Relaxed structures from a DFT study of interstitial La at the Lomer edge dislocation in Si (Fd-3m)

They can include metastable forms and reference structures, such as a clean host or a free molecule. Learned potentials proposed many of the starting structures, and made any amorphous part.

The defect in the dipole's cell (LaSi560, charge -1), relaxed in r2SCAN:
561
Lattice="19.118 -19.3038 -1.9265 19.1181 19.3038 1.9234 0 0 15.3992" pbc="T T T"
Si 19.21 -17.245 0
Si 21.225 -15.861 -0.001
Si 17.398 -15.841 0.001
Si 15.89 -11.692 0.001
Si 19.634 -11.735 0
Si 23.476 -11.722 -0.003
Si 12.127 -11.568 0.003
Si 25.455 -10.355 -0.004
Si 10.197 -10.298 0.002
Si 14.049 -10.302 0.001
Si 17.779 -10.326 0
Si 21.555 -10.337 -0.002
Si 8.28 -6.476 0
Si 12.117 -6.476 0
Si 15.825 -6.314 0
Si 19.527 -6.193 -0.002
Si 23.399 -6.149 -0.008
Si 31.34 -6.097 0.025
Si 27.355 -6.027 -0.012
Si 10.199 -5.24 0
Si 6.5 -5.024 0.001
Si 13.898 -5.026 0
Si 17.572 -4.814 -0.003
Si 21.384 -4.796 -0.009
Si 25.283 -4.708 -0.027
Si 33.378 -4.749 -0.002
Si 9.005 -1.244 0
Si 11.385 -1.246 0.001
Si 5.423 -0.762 0.002
Si 14.963 -0.763 0
Si 1.56 -0.706 0.002
Si 18.822 -0.701 0
Si 22.677 -0.655 0
Si 35.932 -0.667 0
Si 32.001 -0.563 -0.003
Si 26.534 -0.494 -0.019
Si 29.392 -4.678 0.069
Si 18.859 -18.591 1.924
Si 17.587 -14.484 1.924
Si 21.403 -14.489 1.923
Si 19.537 -13.103 1.924
Si 23.402 -13.126 1.922
Si 15.817 -13.01 1.924
Si 10.199 -9.016 1.925
Si 14.051 -9.016 1.925
Si 17.782 -8.988 1.924
Si 21.556 -8.945 1.922
Si 25.454 -8.92 1.922
Si 29.321 -8.919 1.923
Si 12.129 -7.751 1.925
Si 8.269 -7.749 1.925
Si 15.893 -7.627 1.925
Si 19.624 -7.562 1.923
Si 23.471 -7.553 1.918
Si 27.381 -7.468 1.92
Si 10.196 -3.994 1.925
Si 6.589 -3.723 1.925
Si 13.805 -3.725 1.925
Si 17.383 -3.459 1.923
Si 21.206 -3.431 1.921
Si 25.152 -3.335 1.915
Si 33.483 -3.348 1.922
Si 29.32 -3.11 1.912
Si 8.509 -2.478 1.925
Si 11.884 -2.48 1.925
Si 4.996 -2.096 1.926
Si 15.397 -2.097 1.923
Si 19.188 -2.047 1.922
Si 23.042 -2.011 1.919
Si 35.585 -2.022 1.923
Si 27.029 -1.872 1.89
Si 31.583 -1.906 1.921
Si 7.944 1.9 1.925
Si 12.442 1.897 1.925
Si 3.948 2.027 1.926
Si 16.436 2.026 1.925
Si 20.289 2.06 1.925
Si 24.051 2.13 1.942
Si 34.533 2.097 1.925
Si 30.989 2.442 1.91
Si 27.609 2.464 1.916
Si 10.193 3.116 1.925
Si 6.05 3.35 1.925
Si 14.335 3.345 1.926
Si 18.28 3.437 1.925
Si 22.08 3.492 1.935
Si 25.687 3.717 1.923
Si 32.911 3.697 1.918
Si 29.307 3.97 1.917
Si 8.261 7.493 1.925
Si 12.133 7.485 1.927
Si 16.047 7.558 1.932
Si 19.865 7.584 1.932
Si 23.612 7.629 1.929
Si 27.385 7.741 1.928
Si 10.2 8.933 1.925
Si 14.077 8.913 1.937
Si 17.951 8.966 1.931
Si 21.724 8.988 1.928
Si 25.462 9.006 1.927
Si 23.693 12.991 1.924
Si 16.141 13.129 1.929
Si 19.997 13.107 1.926
Si 18.139 14.496 1.925
Si 21.946 14.489 1.924
Si 19.21 -17.245 3.847
Si 21.225 -15.861 3.847
Si 17.398 -15.841 3.846
Si 15.89 -11.692 3.847
Si 19.635 -11.734 3.847
Si 23.474 -11.723 3.847
Si 12.126 -11.568 3.846
Si 25.453 -10.357 3.847
Si 10.197 -10.299 3.848
Si 14.049 -10.302 3.848
Si 17.779 -10.326 3.848
Si 21.556 -10.336 3.847
Si 12.117 -6.476 3.85
Si 15.826 -6.313 3.849
Si 19.528 -6.194 3.848
Si 23.397 -6.156 3.847
Si 27.352 -6.021 3.848
Si 31.289 -6.04 3.848
Si 10.198 -5.24 3.85
Si 6.497 -5.024 3.85
Si 13.899 -5.026 3.849
Si 17.575 -4.816 3.848
Si 21.389 -4.801 3.848
Si 25.286 -4.725 3.847
Si 33.351 -4.744 3.848
Si 29.321 -4.562 3.847
Si 9.006 -1.244 3.849
Si 11.387 -1.246 3.85
Si 14.971 -0.764 3.849
Si 18.838 -0.706 3.848
Si 22.708 -0.664 3.848
Si 35.915 -0.667 3.847
Si 31.965 -0.555 3.848
Si 26.645 -0.548 3.847
Si 7.552 0.548 3.85
Si 12.838 0.547 3.849
Si 16.775 0.672 3.848
Si 20.647 0.715 3.847
Si 24.507 0.78 3.847
Si 34.102 0.761 3.847
Si 28.105 1.237 3.847
Si 30.491 1.224 3.848
Si 10.193 4.577 3.85
Si 6.175 4.748 3.849
Si 14.212 4.742 3.85
Si 18.108 4.803 3.849
Si 21.897 4.846 3.848
Si 25.605 5.018 3.848
Si 33.007 4.998 3.848
Si 29.313 5.213 3.847
Si 8.234 6.044 3.849
Si 12.154 6.038 3.85
Si 19.956 6.215 3.849
Si 23.677 6.309 3.848
Si 27.395 6.457 3.848
Si 31.23 6.455 3.848
Si 21.73 10.324 3.85
Si 25.464 10.293 3.849
Si 23.622 11.68 3.849
Si 22.13 15.845 3.849
Si 18.308 15.868 3.85
Si 20.322 17.253 3.849
Si 8.279 -6.474 3.85
Si 5.419 -0.763 3.85
Si 1.551 -0.707 3.85
Si 3.613 0.672 3.85
Si 16.115 6.155 3.851
Si 14.085 10.342 3.865
Si 17.96 10.356 3.851
Si 16.049 11.733 3.854
Si 19.889 11.743 3.851
Si 12.172 11.787 3.87
Si 18.868 -18.59 5.771
Si 17.589 -14.481 5.768
Si 21.403 -14.49 5.773
Si 19.538 -13.101 5.771
Si 23.402 -13.126 5.773
Si 15.821 -13.005 5.774
Si 10.198 -9.019 5.773
Si 14.05 -9.018 5.773
Si 17.782 -8.989 5.773
Si 21.555 -8.947 5.774
Si 25.454 -8.921 5.773
Si 29.322 -8.92 5.772
Si 8.268 -7.752 5.774
Si 12.127 -7.753 5.774
Si 15.892 -7.628 5.773
Si 19.624 -7.562 5.773
Si 23.471 -7.554 5.776
Si 27.381 -7.469 5.775
Si 10.196 -3.994 5.775
Si 6.589 -3.723 5.774
Si 13.805 -3.725 5.774
Si 17.383 -3.458 5.773
Si 21.205 -3.431 5.774
Si 25.152 -3.335 5.78
Si 33.483 -3.347 5.773
Si 29.32 -3.11 5.783
Si 8.509 -2.478 5.774
Si 11.884 -2.48 5.775
Si 4.996 -2.096 5.775
Si 15.397 -2.097 5.774
Si 19.188 -2.047 5.774
Si 23.042 -2.01 5.777
Si 35.585 -2.022 5.771
Si 27.029 -1.872 5.804
Si 31.582 -1.906 5.774
Si 7.943 1.9 5.774
Si 12.441 1.897 5.773
Si 3.948 2.027 5.774
Si 16.436 2.026 5.772
Si 20.29 2.059 5.771
Si 24.051 2.13 5.753
Si 34.533 2.097 5.77
Si 30.989 2.442 5.785
Si 27.609 2.464 5.778
Si 10.192 3.115 5.774
Si 6.05 3.349 5.774
Si 14.334 3.345 5.773
Si 18.281 3.435 5.772
Si 22.08 3.491 5.761
Si 25.687 3.716 5.772
Si 32.911 3.697 5.777
Si 29.307 3.969 5.777
Si 8.261 7.493 5.774
Si 12.132 7.484 5.774
Si 16.05 7.552 5.773
Si 19.866 7.583 5.767
Si 23.612 7.628 5.767
Si 27.385 7.74 5.768
Si 10.199 8.934 5.774
Si 14.081 8.904 5.774
Si 17.951 8.965 5.77
Si 21.724 8.987 5.77
Si 25.462 9.006 5.77
Si 23.689 12.993 5.774
Si 16.123 13.136 5.775
Si 19.987 13.11 5.774
Si 18.124 14.498 5.774
Si 21.938 14.488 5.774
Si 29.392 -4.678 7.626
Si 19.212 -17.245 7.696
Si 21.226 -15.86 7.698
Si 17.404 -15.834 7.691
Si 15.891 -11.69 7.698
Si 19.632 -11.737 7.698
Si 23.475 -11.723 7.698
Si 12.125 -11.566 7.698
Si 25.455 -10.355 7.699
Si 14.048 -10.302 7.699
Si 17.78 -10.325 7.698
Si 21.554 -10.339 7.698
Si 8.28 -6.477 7.699
Si 12.117 -6.477 7.698
Si 15.825 -6.314 7.698
Si 19.527 -6.193 7.698
Si 23.399 -6.15 7.702
Si 31.34 -6.097 7.67
Si 27.355 -6.028 7.707
Si 10.198 -5.241 7.699
Si 6.5 -5.026 7.699
Si 13.897 -5.027 7.699
Si 17.571 -4.815 7.699
Si 21.384 -4.796 7.704
Si 25.283 -4.709 7.722
Si 33.379 -4.75 7.696
Si 9.005 -1.245 7.698
Si 11.385 -1.246 7.699
Si 5.423 -0.762 7.699
Si 14.963 -0.763 7.697
Si 1.56 -0.706 7.698
Si 18.822 -0.701 7.697
Si 22.678 -0.655 7.697
Si 35.932 -0.668 7.693
Si 32 -0.563 7.698
Si 26.534 -0.494 7.712
Si 7.553 0.549 7.699
Si 12.833 0.548 7.698
Si 3.618 0.673 7.699
Si 16.765 0.675 7.697
Si 20.629 0.722 7.7
Si 24.451 0.817 7.669
Si 34.118 0.763 7.691
Si 28.086 1.216 7.7
Si 30.479 1.187 7.705
Si 10.192 4.577 7.698
Si 6.175 4.748 7.698
Si 14.211 4.742 7.697
Si 18.104 4.805 7.695
Si 21.884 4.859 7.673
Si 25.594 5.035 7.685
Si 33.01 5.008 7.696
Si 29.309 5.23 7.693
Si 8.234 6.044 7.698
Si 12.153 6.038 7.697
Si 16.113 6.155 7.696
Si 19.947 6.223 7.685
Si 23.667 6.319 7.69
Si 27.389 6.469 7.694
Si 31.231 6.463 7.696
Si 14.086 10.341 7.684
Si 17.965 10.348 7.696
Si 21.732 10.319 7.695
Si 25.464 10.289 7.696
Si 16.052 11.729 7.695
Si 19.89 11.74 7.696
Si 23.622 11.678 7.696
Si 12.173 11.787 7.678
Si 22.13 15.845 7.698
Si 18.308 15.868 7.699
Si 20.322 17.253 7.698
Si 29.645 -3.347 9.535
Si 18.875 -18.588 9.623
Si 17.585 -14.486 9.623
Si 21.402 -14.49 9.623
Si 19.535 -13.104 9.623
Si 23.401 -13.127 9.623
Si 15.821 -13.005 9.624
Si 10.198 -9.019 9.624
Si 14.05 -9.017 9.623
Si 17.782 -8.988 9.623
Si 21.555 -8.948 9.622
Si 25.458 -8.918 9.625
Si 29.328 -8.925 9.622
Si 8.268 -7.752 9.624
Si 12.127 -7.753 9.623
Si 15.892 -7.628 9.623
Si 19.624 -7.562 9.623
Si 23.47 -7.557 9.625
Si 27.392 -7.468 9.633
Si 10.195 -3.996 9.624
Si 6.596 -3.725 9.624
Si 13.794 -3.727 9.624
Si 17.355 -3.459 9.623
Si 21.142 -3.423 9.626
Si 33.621 -3.369 9.632
Si 25.015 -3.305 9.642
Si 8.511 -2.478 9.623
Si 11.878 -2.48 9.624
Si 5.009 -2.096 9.624
Si 15.378 -2.096 9.623
Si 19.146 -2.042 9.627
Si 22.961 -2.01 9.624
Si 31.759 -1.968 9.609
Si 35.664 -2.027 9.619
Si 7.944 1.9 9.623
Si 12.437 1.898 9.623
Si 3.949 2.028 9.624
Si 16.426 2.03 9.621
Si 20.272 2.069 9.621
Si 34.541 2.109 9.608
Si 23.992 2.189 9.566
Si 27.581 2.499 9.588
Si 30.984 2.46 9.602
Si 10.191 3.116 9.623
Si 14.329 3.347 9.622
Si 6.051 3.35 9.623
Si 18.268 3.442 9.624
Si 22.04 3.527 9.594
Si 25.657 3.744 9.611
Si 32.914 3.706 9.623
Si 29.297 3.985 9.62
Si 8.261 7.492 9.623
Si 12.134 7.484 9.622
Si 16.047 7.556 9.616
Si 19.872 7.573 9.619
Si 23.611 7.625 9.619
Si 27.381 7.74 9.621
Si 10.2 8.932 9.623
Si 14.078 8.912 9.611
Si 17.956 8.959 9.62
Si 21.724 8.986 9.62
Si 25.459 9.005 9.621
Si 29.313 9.005 9.622
Si 23.693 12.989 9.621
Si 16.142 13.127 9.619
Si 19.997 13.105 9.621
Si 18.14 14.495 9.622
Si 21.946 14.487 9.623
Si 26.709 -1.722 9.694
Si 21.226 -15.861 11.548
Si 15.891 -11.69 11.549
Si 19.633 -11.737 11.548
Si 23.475 -11.724 11.547
Si 12.125 -11.566 11.55
Si 25.454 -10.357 11.547
Si 14.048 -10.301 11.549
Si 17.78 -10.325 11.549
Si 21.554 -10.339 11.547
Si 8.282 -6.478 11.55
Si 12.117 -6.478 11.549
Si 15.822 -6.315 11.549
Si 19.523 -6.194 11.548
Si 23.399 -6.152 11.547
Si 31.397 -6.145 11.547
Si 27.393 -6.001 11.547
Si 10.199 -5.241 11.549
Si 6.504 -5.026 11.549
Si 13.896 -5.027 11.549
Si 17.567 -4.815 11.548
Si 21.375 -4.794 11.547
Si 33.415 -4.771 11.547
Si 25.28 -4.711 11.547
Si 29.517 -4.737 11.547
La 29.105 -1.513 11.549
Si 9.004 -1.245 11.549
Si 11.383 -1.246 11.549
Si 5.427 -0.761 11.55
Si 14.954 -0.761 11.548
Si 1.568 -0.704 11.55
Si 18.801 -0.694 11.548
Si 35.946 -0.666 11.546
Si 22.645 -0.639 11.548
Si 32.051 -0.554 11.547
Si 26.225 -0.352 11.547
Si 7.555 0.55 11.549
Si 12.828 0.549 11.549
Si 3.622 0.675 11.55
Si 16.752 0.682 11.548
Si 20.606 0.728 11.548
Si 34.154 0.8 11.547
Si 24.296 0.979 11.547
Si 27.978 1.314 11.547
Si 30.49 1.272 11.547
Si 10.193 4.578 11.549
Si 6.175 4.748 11.549
Si 14.211 4.742 11.548
Si 18.099 4.811 11.548
Si 21.894 4.846 11.548
Si 25.592 5.03 11.547
Si 33.008 5.01 11.547
Si 29.307 5.228 11.547
Si 8.235 6.045 11.549
Si 12.155 6.038 11.548
Si 16.106 6.166 11.547
Si 19.954 6.215 11.548
Si 23.666 6.318 11.547
Si 27.386 6.466 11.547
Si 31.228 6.463 11.547
Si 14.096 10.331 11.534
Si 17.972 10.343 11.545
Si 21.734 10.318 11.546
Si 25.464 10.288 11.547
Si 16.062 11.723 11.543
Si 19.895 11.739 11.546
Si 23.624 11.678 11.547
Si 12.187 11.768 11.531
Si 22.153 15.842 11.548
Si 18.366 15.86 11.548
Si 20.355 17.253 11.548
Si 19.212 -17.245 11.55
Si 17.404 -15.834 11.555
Si 26.709 -1.723 13.398
Si 18.868 -18.59 13.476
Si 17.589 -14.481 13.478
Si 21.403 -14.49 13.473
Si 19.538 -13.101 13.475
Si 23.402 -13.127 13.473
Si 15.822 -13.004 13.474
Si 10.198 -9.019 13.475
Si 14.05 -9.018 13.475
Si 17.781 -8.989 13.475
Si 21.555 -8.948 13.472
Si 25.458 -8.917 13.469
Si 29.328 -8.925 13.472
Si 8.269 -7.752 13.475
Si 12.128 -7.753 13.475
Si 15.892 -7.628 13.474
Si 19.623 -7.562 13.473
Si 23.47 -7.556 13.469
Si 27.391 -7.468 13.461
Si 10.195 -3.995 13.474
Si 6.596 -3.725 13.474
Si 13.794 -3.726 13.474
Si 17.355 -3.459 13.472
Si 21.141 -3.423 13.468
Si 33.622 -3.368 13.461
Si 25.014 -3.305 13.453
Si 8.511 -2.478 13.474
Si 11.878 -2.479 13.474
Si 5.009 -2.095 13.475
Si 15.378 -2.096 13.473
Si 19.146 -2.041 13.468
Si 22.961 -2.009 13.472
Si 31.761 -1.967 13.486
Si 35.664 -2.026 13.474
Si 7.944 1.9 13.475
Si 12.437 1.899 13.475
Si 3.95 2.028 13.475
Si 16.426 2.03 13.476
Si 20.27 2.071 13.475
Si 34.541 2.109 13.486
Si 23.991 2.189 13.529
Si 27.581 2.5 13.505
Si 30.984 2.459 13.493
Si 10.191 3.117 13.475
Si 14.329 3.347 13.476
Si 6.051 3.35 13.475
Si 18.266 3.445 13.474
Si 22.04 3.528 13.501
Si 25.656 3.744 13.484
Si 32.914 3.706 13.472
Si 29.297 3.985 13.474
Si 8.262 7.492 13.474
Si 12.135 7.483 13.474
Si 16.045 7.561 13.475
Si 19.871 7.575 13.475
Si 23.61 7.626 13.475
Si 27.381 7.74 13.473
Si 10.204 8.929 13.474
Si 14.074 8.919 13.475
Si 17.955 8.961 13.474
Si 21.724 8.987 13.474
Si 25.459 9.006 13.473
Si 29.313 9.005 13.473
Si 23.699 12.988 13.473
Si 16.168 13.113 13.474
Si 20.01 13.101 13.473
Si 18.159 14.493 13.474
Si 21.955 14.487 13.473
Si 29.647 -3.347 13.56
Si 7.553 0.549 15.4
Si 12.833 0.548 15.399
Si 3.618 0.673 15.401
Si 16.765 0.675 15.4
Si 20.628 0.723 15.396
Si 24.451 0.817 15.425
Si 34.119 0.763 15.403
Si 28.085 1.216 15.393
Si 30.479 1.187 15.39
Si 10.193 4.578 15.4
Si 6.175 4.749 15.4
Si 14.211 4.744 15.401
Si 18.1 4.811 15.402
Si 21.883 4.861 15.422
Si 25.594 5.036 15.409
Si 33.01 5.009 15.398
Si 29.309 5.231 15.401
Si 8.235 6.045 15.4
Si 12.155 6.04 15.401
Si 16.107 6.164 15.402
Si 19.945 6.226 15.411
Si 23.666 6.32 15.405
Si 27.389 6.469 15.401
Si 31.231 6.464 15.399
Si 14.096 10.332 15.414
Si 17.971 10.345 15.402
Si 21.735 10.319 15.401
Si 25.465 10.288 15.4
Si 16.061 11.724 15.405
Si 19.895 11.74 15.401
Si 23.625 11.678 15.399
Si 12.187 11.768 15.417
Si 22.153 15.843 15.399
Si 18.366 15.861 15.399
Si 20.355 17.253 15.398
